Relaxed surfaces of Ba6Ti3Te2O18 (R-3m)

Miller indices refer to the conventional cell with roughly a = 5.7 Å, c = 42.1 Å. A slab's termination, or an adsorbate's site, needn't be the most stable one. Unless it was free, the lattice is the bulk crystal's, which may come from another functional.

A (0001) slab (6 Ba, 18 O, 2 Te and 3 Ti atoms), relaxed in r2SCAN with the first 9 atoms held:
29
Lattice="5.6869 0 0 -2.8434 4.925 0 0 0 28.1361" pbc="T T F"
O 0 1.63 12.923
Ba 2.843 1.642 12.931
O -1.432 4.11 12.923
O 1.432 4.11 12.923
Ti 0 3.283 14.068
Ba 0 0 15.205
O 2.843 0.011 15.213
O 1.432 2.457 15.213
O 4.255 2.457 15.213
Ba 0 0 8.113
O 2.843 0.046 8.423
O 1.462 2.439 8.423
O 4.225 2.439 8.423
Te 2.843 1.642 9.372
Ba 0 3.283 10.487
O 1.434 0.828 10.643
O 4.253 0.828 10.643
O 2.843 3.269 10.643
Ti 0 0 11.801
Ti 2.843 1.642 16.336
O 1.41 0.814 17.493
O 4.277 0.814 17.493
O 2.843 3.297 17.493
Ba 0 3.283 17.649
Te 0 0 18.764
O 0 1.595 19.713
O -1.462 4.127 19.713
O 1.462 4.127 19.713
Ba 2.843 1.642 20.023
